Relaxed structures from a DFT study of an O vacancy holding one H in amorphous In-Ga-Zn oxide (In:Ga:Zn = 1:1:4)

They can include metastable forms and reference structures, such as a clean host or a free molecule. Learned potentials proposed many of the starting structures, and made any amorphous part.

A periodic cell (Ga12HIn12O83Zn48, charge +1), relaxed in r2SCAN:
156
Lattice="12.551 0 0 0 12.551 0 0 0 12.551" pbc="T T T"
O 6.949 9.257 0.079
O 0.575 8.785 0.152
O 0.666 4.526 0.328
O 10.486 6.142 0.434
In 0.203 6.648 0.445
In 6.971 5.949 0.631
O 8.672 11.909 0.554
O 10.321 2.837 0.672
Zn 1.827 10.173 0.685
O 5.59 11.949 0.686
Zn 3.738 0.006 0.828
O 0.104 11.413 0.806
O 5.543 2.393 0.942
Zn 2.067 3.267 0.856
Zn 3.919 5.746 0.857
Zn 9.278 1.242 1.048
O 2.7 1.568 1.519
O 7.959 4.365 1.529
Zn 9.926 4.551 1.509
O 10.035 9.663 1.539
Zn 1.061 0.406 1.584
Zn 9.963 7.725 1.557
Zn 12.005 9.736 1.749
O 5.364 6.452 1.887
O 8.117 7.263 1.934
O 3.159 4.384 1.984
O 2.718 11.27 1.963
Ga 6.949 2.942 2.065
Zn 6.931 8.859 2.09
O 11.95 7.612 2.208
Ga 9.139 11.114 2.198
O 7.811 1.34 2.402
Zn 6.466 12.389 2.403
In 4.178 2.505 2.712
O 10.066 12.508 2.912
O 7.483 10.684 2.962
O 4.907 0.544 3.282
O 10.214 5.033 3.421
O 0.815 0.494 3.539
O 5.885 3.417 3.512
Zn 2.386 4.981 3.576
Zn 8.484 6.158 3.553
O 5.795 8.446 3.629
Ga 5.459 6.599 3.718
O 0.014 10.352 3.755
In 1.992 11.124 3.868
Zn 11.666 12.191 3.937
In 11.603 6.625 3.951
Zn 8.939 0.864 4.277
O 2.926 3.124 4.376
O 9.755 7.418 4.439
O 0.962 5.929 4.533
Zn 4.477 9.4 4.47
O 6.929 5.943 4.605
O 3.834 6.09 4.586
O 2.645 9.232 4.649
Zn 1.841 1.594 4.764
Zn 9.814 3.815 4.934
Zn 7.145 10.582 4.948
Ga 4.737 0.15 5.044
O 8.471 2.487 5.145
Zn 6.554 2.775 5.195
O 11.711 3.298 5.343
Zn 2.506 7.425 5.328
O 2.91 12.436 5.288
O 10.44 10.08 5.448
O 5.256 10.934 5.374
Ga 12.294 9.625 5.506
O 10.878 0.468 5.552
Zn 3.913 4.291 5.639
Ga 9.289 8.696 5.593
O 8.209 12.066 5.595
O 5.691 1.274 6.089
O 7.586 9.036 6.101
In 0.415 4.667 6.16
Ga 11.836 1.744 6.372
Zn 7.165 5.34 6.404
Zn 9.898 11.635 6.507
O 1.106 1.471 6.63
O 5.614 4.09 6.563
O 9.054 4.605 6.667
O 0.421 10.972 6.706
O 2.283 4.19 6.849
Zn 7.248 0.495 6.973
Zn 1.911 12.172 7.015
Zn 0.348 7.862 7.235
O 2.201 7.297 7.255
O 9.835 8.004 7.291
H 10.802 8.161 7.294
Zn 4.701 10.671 7.284
O 5.025 8.764 7.442
O 11.952 5.949 7.457
Zn 9.892 6.028 7.549
Ga 6.772 8.231 7.59
Zn 9.27 2.995 7.829
O 11.164 2.359 7.979
O 7.267 6.506 7.963
Zn 2.063 2.58 8.051
O 6.118 11.84 8.082
Zn 2.311 5.627 8.235
Ga 4.919 3.87 8.278
O 3.33 11.723 8.292
O 8.337 1.308 8.372
O 10.189 11.105 8.374
O 3.926 2.344 8.475
Zn 12.238 10.845 8.49
Zn 3.758 7.888 8.597
O 4.16 5.539 8.71
O 11.916 8.832 8.719
Zn 4.725 0.619 8.873
O 7.513 9.124 9.13
In 9.745 9.168 9.141
Zn 9.396 0.03 9.489
O 1.134 1.625 9.499
O 1.249 4.651 9.464
O 9.946 6.317 9.502
Ga 6.697 10.815 9.47
Ga 11.873 1.938 9.628
O 8.781 3.751 9.624
In 11.832 5.332 9.617
Zn 7.995 5.504 9.576
O 6.066 3.944 9.74
Zn 7.365 2.336 9.811
O 2.428 8.767 9.794
O 0.625 10.951 10.243
Zn 5.23 5.778 10.327
In 2.993 10.834 10.257
O 4.989 7.668 10.381
O 5.19 10.674 10.449
O 10.977 0.571 10.47
O 5.748 1.266 10.48
O 8.039 11.516 10.517
O 11.427 3.47 10.615
In 0.415 8.8 10.575
O 12.397 6.82 10.936
Zn 6.76 8.225 10.929
Ga 2.029 1.514 11.113
Zn 1.944 4.898 11.213
O 9.852 8.928 11.161
Zn 9.572 3.08 11.293
O 7.739 6.537 11.29
O 3.043 0.047 11.445
Zn 9.781 6.954 11.371
Zn 3.343 7.964 11.436
O 2.943 3.117 11.515
In 5.078 2.998 11.56
Zn 12.24 12.127 11.607
O 8.128 1.91 11.764
In 6.965 0.221 11.916
O 5.28 5.041 12.118
Zn 8.768 10.186 12.126
O 3.39 9.741 12.196
O 0.576 1.411 12.31
O 2.508 6.448 12.27
Zn 5.25 10.204 12.373
Zn 12.065 3.031 12.484

A periodic cell (Ga12HIn12O83Zn48, charge +1), relaxed in HSE06:
156
Lattice="12.551 0 0 0 12.551 0 0 0 12.551" pbc="T T T"
O 0.552 8.78 0.141
O 6.92 9.235 0.085
O 0.661 4.537 0.331
O 10.482 6.149 0.407
In 0.19 6.653 0.426
In 6.972 5.949 0.634
O 8.652 11.892 0.559
O 10.319 2.846 0.659
Zn 1.814 10.178 0.663
O 5.591 11.948 0.67
Zn 3.738 0.009 0.818
O 0.104 11.412 0.799
O 5.536 2.391 0.926
Zn 2.071 3.271 0.85
Zn 3.924 5.742 0.861
Zn 9.261 1.246 1.016
O 2.711 1.573 1.513
O 7.945 4.338 1.451
Zn 9.905 4.558 1.498
Zn 9.962 7.719 1.519
O 10.02 9.66 1.546
Zn 1.071 0.405 1.576
Zn 11.989 9.741 1.737
O 5.377 6.452 1.885
Ga 6.944 2.937 2.042
O 3.158 4.381 1.981
O 8.132 7.254 1.961
O 2.707 11.273 1.952
Zn 6.934 8.848 2.103
O 11.934 7.594 2.2
Ga 9.132 11.118 2.201
O 7.807 1.34 2.378
Zn 6.468 12.388 2.388
In 4.181 2.507 2.699
O 10.063 12.501 2.912
O 7.485 10.681 2.967
O 4.91 0.549 3.269
O 10.197 5.038 3.404
O 0.825 0.497 3.528
O 5.885 3.414 3.483
Zn 2.391 4.973 3.579
Zn 8.496 6.207 3.608
O 5.788 8.433 3.63
Ga 5.458 6.593 3.717
O 0.02 10.361 3.751
In 1.989 11.126 3.847
In 11.597 6.595 3.921
Zn 11.675 12.205 3.924
Zn 8.944 0.869 4.273
O 2.942 3.12 4.367
O 0.934 5.91 4.513
Zn 4.492 9.424 4.458
O 6.918 5.939 4.613
O 3.827 6.093 4.577
O 9.805 7.313 4.628
O 2.659 9.243 4.616
Zn 1.854 1.588 4.757
Zn 9.817 3.829 4.945
Ga 4.746 0.146 5.024
Zn 7.179 10.566 4.962
O 8.47 2.503 5.105
Zn 6.555 2.776 5.169
Zn 2.51 7.447 5.322
O 2.921 12.42 5.267
O 11.714 3.315 5.36
O 5.28 10.939 5.37
O 10.897 0.484 5.54
Ga 12.315 9.63 5.502
O 10.459 10.071 5.455
Zn 3.915 4.294 5.638
O 8.22 12.069 5.599
Ga 9.363 8.67 5.697
O 5.699 1.271 6.057
O 7.635 9.02 6.115
In 0.417 4.682 6.154
Ga 11.846 1.754 6.371
Zn 7.166 5.341 6.418
Zn 9.921 11.646 6.481
O 1.112 1.474 6.617
O 5.615 4.083 6.566
O 9.06 4.61 6.686
O 0.425 10.982 6.707
O 2.27 4.189 6.836
Zn 7.241 0.495 6.965
Zn 1.921 12.168 6.994
O 2.215 7.296 7.249
Zn 0.35 7.854 7.211
Zn 4.709 10.681 7.278
O 9.846 8.042 7.425
O 5.042 8.777 7.445
O 11.973 5.947 7.46
Zn 9.921 6.047 7.542
Ga 6.783 8.234 7.591
H 10.806 8.207 7.586
Zn 9.28 3.003 7.857
O 11.165 2.338 7.979
Zn 2.071 2.571 8.039
O 7.258 6.511 7.976
O 6.109 11.854 8.089
Zn 2.324 5.619 8.22
Ga 4.922 3.86 8.278
O 3.324 11.713 8.293
O 8.321 1.316 8.367
O 10.189 11.153 8.371
O 3.931 2.336 8.456
Zn 12.241 10.834 8.482
Zn 3.762 7.901 8.586
O 4.164 5.521 8.705
O 11.89 8.84 8.722
Zn 4.708 0.613 8.896
O 7.487 9.146 9.134
In 9.682 9.303 9.186
Zn 9.386 0.069 9.502
O 1.138 1.635 9.501
O 1.261 4.67 9.47
O 9.963 6.213 9.513
Ga 6.671 10.828 9.474
Ga 11.88 1.936 9.627
O 8.755 3.726 9.644
In 11.857 5.321 9.62
Zn 8.007 5.494 9.576
Zn 7.35 2.323 9.817
O 6.045 3.927 9.751
O 2.42 8.774 9.787
O 0.622 10.933 10.242
Zn 5.218 5.772 10.325
In 2.979 10.831 10.252
O 4.973 7.662 10.373
O 5.17 10.683 10.445
O 10.987 0.573 10.469
O 5.738 1.268 10.503
O 8.03 11.508 10.508
O 11.436 3.464 10.602
In 0.416 8.792 10.559
O 12.402 6.824 10.924
Zn 6.744 8.21 10.923
Ga 2.027 1.519 11.113
Zn 1.944 4.904 11.223
O 9.809 8.924 11.16
Zn 9.572 3.085 11.295
O 7.726 6.533 11.293
Zn 9.781 6.944 11.327
O 3.023 0.042 11.432
Zn 3.33 7.967 11.427
O 2.945 3.116 11.513
In 5.07 3.007 11.563
Zn 12.252 12.127 11.599
O 8.162 1.851 11.745
In 6.96 0.211 11.91
O 5.28 5.043 12.117
O 3.375 9.745 12.183
Zn 8.728 10.164 12.159
O 0.584 1.425 12.313
O 2.507 6.455 12.279
Zn 5.234 10.208 12.365
Zn 12.062 3.041 12.473

A periodic cell (Ga12HIn12O83Zn48, charge +1), relaxed in r2SCAN:
156
Lattice="12.551 0 0 0 12.551 0 0 0 12.551" pbc="T T T"
O 0.617 8.747 0.091
O 6.994 9.316 0.087
O 0.665 4.511 0.325
O 10.499 6.16 0.483
In 0.18 6.635 0.456
O 8.711 11.951 0.541
O 10.315 2.865 0.711
In 6.98 5.915 0.674
Zn 1.831 10.161 0.662
O 5.591 11.944 0.658
Zn 2.068 3.249 0.843
O 0.129 11.387 0.775
Zn 3.734 12.536 0.802
Zn 3.929 5.706 0.868
O 5.544 2.355 0.982
Zn 9.32 1.253 1.131
O 2.703 1.545 1.508
O 10.039 9.691 1.477
Zn 1.05 0.405 1.56
O 7.976 4.361 1.62
Zn 9.947 4.578 1.599
Zn 9.953 7.748 1.644
Zn 12.011 9.727 1.715
O 5.351 6.448 1.899
O 8.089 7.271 1.911
O 3.159 4.348 1.985
O 2.738 11.238 1.951
Ga 6.941 2.937 2.107
Zn 6.936 8.883 2.078
O 11.982 7.66 2.211
Ga 9.144 11.124 2.182
O 7.798 1.328 2.425
Zn 6.445 12.384 2.392
In 4.164 2.477 2.729
O 10.065 12.539 2.892
O 7.491 10.703 2.952
O 4.904 0.525 3.311
O 0.813 0.515 3.519
O 5.856 3.406 3.546
O 10.232 5.139 3.504
Zn 2.382 4.979 3.553
Zn 8.472 6.222 3.58
O 5.77 8.48 3.608
Ga 5.442 6.634 3.724
O 0.015 10.391 3.71
In 1.994 11.152 3.849
Zn 11.658 12.229 3.928
In 11.604 6.822 4.044
O 9.693 7.653 4.207
Zn 8.915 0.869 4.279
O 2.902 3.138 4.388
O 0.981 5.958 4.51
Zn 4.453 9.415 4.47
O 6.911 5.984 4.622
O 3.806 6.129 4.58
O 2.618 9.258 4.669
Zn 1.822 1.603 4.772
Zn 9.8 3.849 4.943
Zn 7.152 10.589 4.935
Ga 4.734 0.146 5.076
O 8.458 2.51 5.117
Zn 6.541 2.775 5.226
Zn 2.366 7.428 5.186
O 11.697 3.273 5.316
O 2.897 12.451 5.286
Ga 12.24 9.69 5.441
O 10.415 10.156 5.386
O 5.25 10.927 5.397
O 10.884 0.463 5.565
Zn 3.898 4.322 5.622
Ga 9.342 8.703 5.631
O 8.193 12.09 5.598
O 5.668 1.283 6.132
In 0.417 4.64 6.093
O 7.609 9.067 6.084
Ga 11.827 1.749 6.383
Zn 7.136 5.345 6.41
Zn 9.877 11.642 6.525
O 1.107 1.516 6.648
O 5.569 4.13 6.585
O 9.002 4.585 6.685
O 0.455 10.924 6.685
O 2.291 4.312 6.857
Zn 7.247 0.499 6.994
Zn 1.898 12.2 7.013
O 1.845 7.344 7.149
Zn 12.169 7.75 7.066
O 9.929 7.937 7.193
Zn 4.716 10.652 7.31
O 11.875 5.796 7.439
Zn 9.798 6.061 7.522
O 5.067 8.741 7.486
Ga 6.853 8.252 7.564
H 2.059 8.144 7.663
Zn 9.266 2.993 7.846
O 11.156 2.36 7.99
O 7.233 6.502 7.985
Zn 2.018 2.693 8.102
O 6.12 11.845 8.093
Zn 2.292 5.744 8.249
Ga 4.872 3.949 8.299
O 3.336 11.742 8.27
O 8.35 1.298 8.391
O 10.209 11.038 8.359
O 3.89 2.414 8.488
Zn 12.247 10.786 8.473
O 11.985 8.794 8.731
Zn 4.715 0.67 8.831
O 4.143 5.673 8.782
Zn 4.201 7.817 8.899
In 9.83 8.988 9.025
O 7.543 9.116 9.129
O 1.262 4.634 9.42
O 1.122 1.627 9.499
O 9.957 6.357 9.507
Ga 6.721 10.805 9.464
Zn 9.415 12.512 9.461
Ga 11.856 1.908 9.636
O 8.778 3.764 9.635
In 11.809 5.283 9.591
Zn 8.03 5.525 9.574
O 6.032 3.958 9.743
O 2.557 8.657 9.695
Zn 7.362 2.344 9.816
In 3.01 10.819 10.215
O 0.71 10.883 10.208
O 11.006 0.495 10.441
Zn 5.344 5.726 10.429
O 5.184 10.581 10.385
O 5.744 1.256 10.467
In 0.528 8.704 10.517
O 8.029 11.538 10.525
O 11.409 3.441 10.625
O 5.124 7.611 10.634
O 12.46 6.737 10.919
Zn 6.946 8.242 10.975
Ga 2.025 1.503 11.106
O 9.789 8.896 11.087
Zn 1.912 4.896 11.196
Zn 9.549 3.11 11.331
O 7.766 6.475 11.325
O 3.045 0.037 11.423
Zn 9.795 6.95 11.413
O 2.937 3.107 11.511
Zn 3.362 7.946 11.517
In 5.072 2.941 11.59
Zn 12.282 12.068 11.562
O 8.075 1.984 11.773
In 7 0.244 11.934
Zn 8.839 10.222 12.091
O 5.316 4.952 12.194
O 3.388 9.752 12.152
O 0.567 1.395 12.303
O 2.532 6.41 12.273
Zn 5.274 10.199 12.32
Zn 12.056 3.018 12.497

A periodic cell (Ga12HIn12O83Zn48, charge +1), relaxed in HSE06:
156
Lattice="12.551 0 0 0 12.551 0 0 0 12.551" pbc="T T T"
O 0.607 8.75 0.093
O 6.973 9.304 0.086
O 0.661 4.528 0.335
O 10.493 6.171 0.478
In 0.165 6.644 0.452
O 8.694 11.939 0.54
Zn 1.83 10.172 0.647
O 5.592 11.95 0.641
O 10.316 2.881 0.703
In 6.974 5.914 0.682
Zn 2.069 3.252 0.842
O 0.137 11.392 0.766
Zn 3.733 12.54 0.795
Zn 3.928 5.701 0.88
O 5.538 2.365 0.973
Zn 9.282 1.27 1.081
O 2.712 1.55 1.507
O 10.029 9.692 1.48
Zn 1.056 0.41 1.555
O 7.965 4.349 1.583
Zn 9.934 4.586 1.601
Zn 9.948 7.75 1.634
Zn 11.999 9.733 1.701
O 5.358 6.437 1.905
O 8.089 7.264 1.92
O 2.737 11.241 1.947
O 3.148 4.345 1.991
Ga 6.934 2.936 2.096
Zn 6.933 8.877 2.086
O 11.979 7.648 2.207
Ga 9.137 11.132 2.179
O 7.792 1.332 2.405
Zn 6.444 12.386 2.377
In 4.164 2.482 2.721
O 10.057 12.53 2.897
O 7.491 10.704 2.953
O 4.908 0.536 3.301
O 0.817 0.511 3.51
O 5.852 3.403 3.529
O 10.227 5.142 3.505
Zn 2.381 4.97 3.568
Zn 8.466 6.242 3.6
O 5.75 8.469 3.598
Ga 5.435 6.63 3.727
O 0.015 10.395 3.708
In 1.984 11.148 3.829
Zn 11.658 12.237 3.92
In 11.6 6.811 4.025
Zn 8.913 0.871 4.27
O 9.709 7.632 4.254
O 2.913 3.131 4.387
O 0.958 5.952 4.513
Zn 4.456 9.43 4.464
O 6.899 5.984 4.629
O 3.795 6.129 4.58
O 2.617 9.261 4.638
Zn 1.831 1.593 4.764
Zn 7.167 10.592 4.942
Zn 9.811 3.851 4.956
Ga 4.736 0.143 5.057
O 8.459 2.519 5.086
Zn 6.542 2.769 5.205
Zn 2.346 7.439 5.182
O 11.713 3.282 5.335
O 2.902 12.432 5.261
Ga 12.247 9.68 5.429
O 10.425 10.144 5.403
O 5.258 10.931 5.392
O 10.909 0.465 5.569
Zn 3.897 4.323 5.629
O 8.203 12.095 5.604
Ga 9.361 8.696 5.66
O 5.674 1.276 6.105
In 0.411 4.658 6.105
O 7.623 9.059 6.08
Ga 11.841 1.752 6.386
Zn 7.136 5.345 6.42
Zn 9.895 11.647 6.513
O 1.115 1.494 6.639
O 5.569 4.126 6.593
O 9.007 4.583 6.698
O 0.468 10.891 6.691
O 2.273 4.298 6.857
Zn 7.242 0.5 6.99
Zn 1.908 12.168 6.986
Zn 12.176 7.748 7.103
O 1.858 7.34 7.155
O 9.915 7.944 7.235
Zn 4.728 10.657 7.309
O 11.882 5.793 7.456
Zn 9.811 6.059 7.541
O 5.083 8.747 7.492
Ga 6.865 8.254 7.563
H 2.065 8.131 7.675
Zn 9.277 2.993 7.869
O 11.164 2.346 7.99
O 7.238 6.508 7.991
Zn 2.042 2.652 8.07
O 6.118 11.853 8.1
Zn 2.302 5.727 8.247
Ga 4.881 3.948 8.306
O 3.334 11.731 8.271
O 8.345 1.298 8.393
O 10.212 11.05 8.362
O 3.907 2.41 8.48
Zn 12.251 10.773 8.473
O 4.15 5.668 8.778
O 11.971 8.796 8.765
Zn 4.711 0.66 8.853
Zn 4.208 7.824 8.897
In 9.823 9.031 9.029
O 7.54 9.129 9.121
O 1.264 4.673 9.447
O 1.13 1.648 9.503
O 9.964 6.294 9.524
Ga 6.716 10.806 9.461
Zn 9.418 12.521 9.471
Ga 11.867 1.916 9.636
In 11.827 5.292 9.61
Zn 8.03 5.512 9.584
O 8.76 3.744 9.651
O 2.552 8.658 9.693
Zn 7.36 2.333 9.826
O 6.023 3.955 9.756
In 3.005 10.821 10.211
O 0.723 10.874 10.209
O 11.022 0.502 10.435
Zn 5.326 5.727 10.437
O 5.176 10.592 10.373
O 5.744 1.271 10.488
In 0.539 8.706 10.524
O 8.017 11.541 10.522
O 11.415 3.446 10.614
O 5.121 7.614 10.629
O 12.449 6.757 10.93
Zn 6.949 8.232 10.97
Ga 2.029 1.516 11.106
O 9.74 8.887 11.071
Zn 1.914 4.91 11.219
Zn 9.551 3.119 11.334
O 7.75 6.464 11.334
O 3.035 0.041 11.409
Zn 9.787 6.945 11.397
O 2.943 3.112 11.515
Zn 3.363 7.953 11.511
In 5.066 2.953 11.597
Zn 12.3 12.075 11.552
O 8.113 1.936 11.783
In 6.993 0.236 11.923
O 3.381 9.762 12.135
Zn 8.809 10.212 12.1
O 5.312 4.955 12.198
O 0.58 1.418 12.306
O 2.536 6.427 12.289
Zn 5.269 10.206 12.305
Zn 12.053 3.035 12.488

A periodic cell (Ga12HIn12O83Zn48, charge +1), relaxed in r2SCAN:
156
Lattice="12.551 0 0 0 12.551 0 0 0 12.551" pbc="T T T"
O 0.599 8.836 0.143
O 6.931 9.144 0.161
O 0.671 4.485 0.295
O 10.459 6.049 0.401
In 0.192 6.609 0.41
O 5.942 2.116 0.6
O 5.63 11.836 0.643
O 8.676 11.864 0.633
O 10.32 2.702 0.666
In 6.947 5.931 0.681
Zn 3.805 12.469 0.671
Zn 2.134 3.285 0.782
Zn 3.895 5.771 0.891
O 12.173 11.757 1.022
Zn 2.203 9.582 1.134
Zn 9.516 1.039 1.239
O 7.958 4.217 1.218
Zn 11.883 9.863 1.152
O 2.996 1.623 1.272
Zn 1.312 0.486 1.497
Zn 9.869 4.467 1.452
O 10.028 9.577 1.545
Zn 9.956 7.646 1.562
O 2.503 11.455 1.846
Ga 7.031 2.833 1.943
O 5.344 6.529 1.896
O 3.207 4.345 1.975
O 8.114 7.211 2.011
O 11.931 7.49 2.135
Zn 6.829 8.767 2.181
Ga 9.123 10.995 2.242
O 7.854 1.252 2.388
Zn 6.482 12.274 2.38
H 2.189 8.889 2.59
In 4.199 2.437 2.725
O 7.471 10.59 2.996
O 10.008 12.441 2.97
Zn 11.898 12.435 3.022
O 0.593 1.311 3.105
O 4.944 0.483 3.238
O 5.934 3.371 3.327
O 10.028 4.932 3.374
Zn 2.348 4.859 3.558
Zn 8.472 6.268 3.707
In 11.546 6.336 3.74
Ga 5.381 6.573 3.746
O 5.72 8.405 3.78
In 2.221 10.68 3.797
O 0.184 10.942 4.015
Zn 8.852 0.828 4.256
O 2.982 3.055 4.359
O 0.888 5.83 4.41
O 9.924 7.381 4.512
Zn 1.738 1.55 4.592
O 6.863 5.869 4.599
O 3.753 6.048 4.587
Ga 4.66 0.086 4.991
Zn 9.779 3.788 4.996
Zn 7.168 10.519 4.976
O 8.414 2.472 5.076
Zn 6.5 2.772 5.102
Zn 4.634 9.092 5.144
O 2.748 9.155 5.113
O 2.805 12.348 5.102
Zn 2.284 7.321 5.273
O 11.688 3.396 5.392
O 5.277 10.935 5.454
Zn 3.863 4.263 5.631
O 10.354 10.278 5.554
Ga 11.939 11.193 5.628
O 8.07 12.133 5.578
O 11.004 0.32 5.737
Ga 9.57 8.675 5.736
O 5.549 1.314 5.999
O 7.764 8.989 6.067
Ga 11.873 1.802 6.342
In 0.4 4.823 6.255
Zn 7.128 5.298 6.409
O 1.159 1.536 6.506
O 5.567 4.099 6.547
O 8.975 4.58 6.685
Zn 9.545 11.752 6.733
Zn 7.094 0.608 6.945
O 2.297 4.26 6.851
O 1.374 6.99 6.946
Zn 1.969 12.267 6.99
O 0.382 11.208 7.148
O 10.129 7.974 7.332
O 5.091 8.738 7.302
Zn 4.719 10.741 7.359
Ga 6.899 8.243 7.527
O 11.682 5.706 7.61
Zn 9.712 6.093 7.574
Zn 12.258 7.692 7.641
Zn 9.316 3.006 7.841
O 7.299 6.504 7.947
O 11.205 2.388 7.965
Zn 2.089 2.636 7.956
O 6.126 11.897 8.132
O 8.363 1.31 8.232
Zn 2.256 5.791 8.216
Ga 4.863 3.989 8.264
O 3.351 11.792 8.287
O 3.927 2.439 8.528
O 9.943 11.136 8.501
O 4.12 5.723 8.696
Zn 4.119 7.886 8.762
Zn 4.676 0.672 8.945
O 11.918 9.062 8.941
Zn 12.043 11.186 8.873
O 7.491 9.119 9.102
In 9.772 9.104 9.105
O 1.211 1.646 9.396
O 1.228 4.721 9.433
Ga 6.681 10.817 9.486
Ga 11.943 1.871 9.559
Zn 7.976 5.473 9.604
O 9.896 6.298 9.58
Zn 9.287 0.092 9.748
Zn 7.395 2.303 9.674
O 8.779 3.74 9.656
O 6.054 4.048 9.693
In 11.751 5.232 9.7
O 2.569 8.682 9.729
O 11.279 0.258 10.16
O 5.117 10.487 10.337
In 2.989 10.837 10.259
O 5.836 1.326 10.42
Zn 5.298 5.765 10.398
O 5.11 7.641 10.482
O 0.811 10.945 10.468
O 11.457 3.324 10.642
In 0.584 8.784 10.577
O 7.89 11.446 10.672
O 12.445 6.813 10.91
Zn 6.926 8.224 10.93
Ga 2.128 1.56 10.989
O 8.581 1.435 11.191
Zn 1.938 4.949 11.162
O 9.65 8.876 11.158
O 3.242 0.148 11.263
Zn 9.581 3.043 11.311
O 7.683 6.459 11.326
O 2.965 3.192 11.418
Zn 9.708 6.935 11.41
Zn 3.42 7.943 11.449
In 5.064 3.002 11.481
Zn 12.368 12.17 11.702
In 6.992 0.389 12.033
Zn 8.646 10.192 12.125
O 0.722 1.401 12.233
O 5.239 4.992 12.183
O 3.427 9.706 12.242
O 2.497 6.471 12.282
Zn 5.321 10.13 12.281
Zn 12.098 2.944 12.528

A periodic cell (Ga12HIn12O83Zn48, charge +1), relaxed in HSE06:
156
Lattice="12.551 0 0 0 12.551 0 0 0 12.551" pbc="T T T"
O 0.583 8.84 0.141
O 6.917 9.143 0.154
O 0.669 4.495 0.295
O 10.449 6.061 0.397
In 0.179 6.609 0.402
O 5.98 2.116 0.558
O 5.634 11.849 0.622
O 8.671 11.867 0.625
O 10.313 2.715 0.656
In 6.942 5.926 0.687
Zn 3.805 12.474 0.667
Zn 2.139 3.288 0.776
Zn 3.894 5.756 0.905
O 12.18 11.773 1.018
Zn 2.193 9.603 1.118
Zn 11.873 9.886 1.135
Zn 9.508 1.047 1.235
O 7.945 4.229 1.243
O 3.011 1.631 1.278
Zn 1.318 0.499 1.506
Zn 9.857 4.476 1.454
O 10.028 9.584 1.544
Zn 9.958 7.652 1.56
Ga 7.019 2.829 1.931
O 5.35 6.515 1.902
O 2.503 11.464 1.851
O 3.186 4.343 1.99
O 8.114 7.21 2.01
O 11.936 7.461 2.13
Zn 6.834 8.765 2.18
Ga 9.12 11.005 2.227
O 7.847 1.254 2.379
Zn 6.475 12.278 2.36
H 2.168 8.916 2.597
In 4.176 2.44 2.748
O 7.477 10.596 2.988
O 10.004 12.446 2.959
Zn 11.896 12.432 3.028
O 0.594 1.306 3.115
O 4.944 0.491 3.234
O 5.918 3.354 3.308
O 10.035 4.939 3.378
Zn 2.339 4.863 3.576
Zn 8.472 6.278 3.711
In 11.54 6.336 3.735
Ga 5.382 6.571 3.747
O 5.715 8.398 3.773
In 2.21 10.674 3.785
O 0.187 10.943 4.023
Zn 8.832 0.827 4.242
O 2.979 3.059 4.373
O 0.859 5.824 4.423
O 9.939 7.373 4.534
Zn 1.744 1.541 4.6
O 6.861 5.871 4.601
O 3.748 6.053 4.587
Ga 4.665 0.078 4.979
Zn 9.783 3.788 4.999
Zn 7.183 10.516 4.972
O 8.412 2.478 5.054
Zn 6.498 2.768 5.085
Zn 4.641 9.103 5.135
O 2.758 9.16 5.089
O 2.815 12.332 5.091
Zn 2.282 7.332 5.287
O 11.694 3.391 5.413
O 5.289 10.937 5.453
Zn 3.855 4.278 5.646
O 10.377 10.258 5.582
Ga 11.953 11.178 5.636
O 8.087 12.125 5.576
O 11.033 0.306 5.745
Ga 9.58 8.664 5.753
O 5.558 1.304 5.978
O 7.774 8.98 6.062
Ga 11.884 1.794 6.349
In 0.387 4.829 6.258
Zn 7.131 5.298 6.413
O 1.165 1.518 6.511
O 5.561 4.103 6.555
O 8.982 4.578 6.689
Zn 9.57 11.757 6.726
Zn 7.094 0.59 6.933
O 2.271 4.262 6.85
O 1.376 7.004 6.956
Zn 1.978 12.241 6.976
O 0.394 11.184 7.151
O 5.102 8.739 7.306
O 10.12 7.976 7.359
Zn 4.728 10.739 7.361
Ga 6.907 8.244 7.524
O 11.697 5.71 7.623
Zn 9.721 6.084 7.596
Zn 12.258 7.699 7.655
Zn 9.322 2.999 7.848
Zn 2.099 2.625 7.945
O 7.307 6.508 7.948
O 11.208 2.369 7.966
O 6.124 11.898 8.135
O 8.364 1.299 8.219
Zn 2.246 5.785 8.216
Ga 4.864 3.999 8.27
O 3.351 11.782 8.289
O 3.936 2.445 8.511
O 9.953 11.14 8.504
O 4.111 5.726 8.696
Zn 4.13 7.894 8.772
Zn 4.669 0.671 8.944
Zn 12.056 11.175 8.879
O 11.909 9.058 8.969
O 7.49 9.13 9.09
In 9.768 9.13 9.104
O 1.217 1.667 9.408
O 1.229 4.739 9.454
Ga 6.674 10.816 9.483
Ga 11.952 1.874 9.559
Zn 7.965 5.45 9.611
O 9.902 6.234 9.596
Zn 9.295 0.09 9.747
Zn 7.396 2.275 9.664
O 8.755 3.715 9.652
O 6.04 4.057 9.701
In 11.768 5.237 9.71
O 2.565 8.687 9.736
O 11.295 0.264 10.159
O 5.108 10.484 10.319
In 2.989 10.837 10.26
O 5.83 1.333 10.416
Zn 5.275 5.766 10.412
O 5.11 7.641 10.487
O 0.822 10.938 10.473
O 11.454 3.327 10.629
In 0.594 8.784 10.584
O 7.876 11.448 10.666
O 12.448 6.822 10.914
Zn 6.932 8.213 10.925
Ga 2.137 1.572 10.993
O 9.597 8.863 11.135
O 8.587 1.419 11.185
Zn 1.943 4.956 11.179
O 3.229 0.146 11.258
Zn 9.581 3.03 11.295
O 7.665 6.442 11.332
O 2.983 3.193 11.422
Zn 9.69 6.925 11.396
In 5.076 3.009 11.476
Zn 3.42 7.952 11.451
Zn 12.392 12.187 11.697
In 6.99 0.395 12.016
Zn 8.616 10.194 12.118
O 0.737 1.425 12.24
O 5.239 4.985 12.192
O 3.426 9.716 12.236
O 2.504 6.481 12.294
Zn 5.32 10.144 12.265
Zn 12.091 2.959 12.514
